Relaxed structures from a DFT study of gaseous SnS2; name: tin disulfide

They can include metastable forms and fragments. An ion may have rearranged or come apart. Learned potentials proposed many of the starting structures.

The neutral form of SnS2 (2 S and 1 Sn atoms, singlet), relaxed in ωB97X-D3(BJ):
3
pbc="F F F"
Sn 0 -0.001 0.001
S -1.753 0.534 1.143
S 1.752 -0.534 -1.144

The cation of SnS2 (2 S and 1 Sn atoms, charge +1, doublet), relaxed in ωB97X-D3(BJ):
3
pbc="F F F"
Sn 0.039 -0.012 -0.026
S -1.799 0.546 1.183
S 1.76 -0.534 -1.157

The anion of SnS2 (2 S and 1 Sn atoms, charge -1, doublet), relaxed in ωB97X-D3(BJ):
3
pbc="F F F"
Sn 0.087 -0.503 0.369
S -1.722 0.76 0.906
S 1.635 -0.258 -1.275
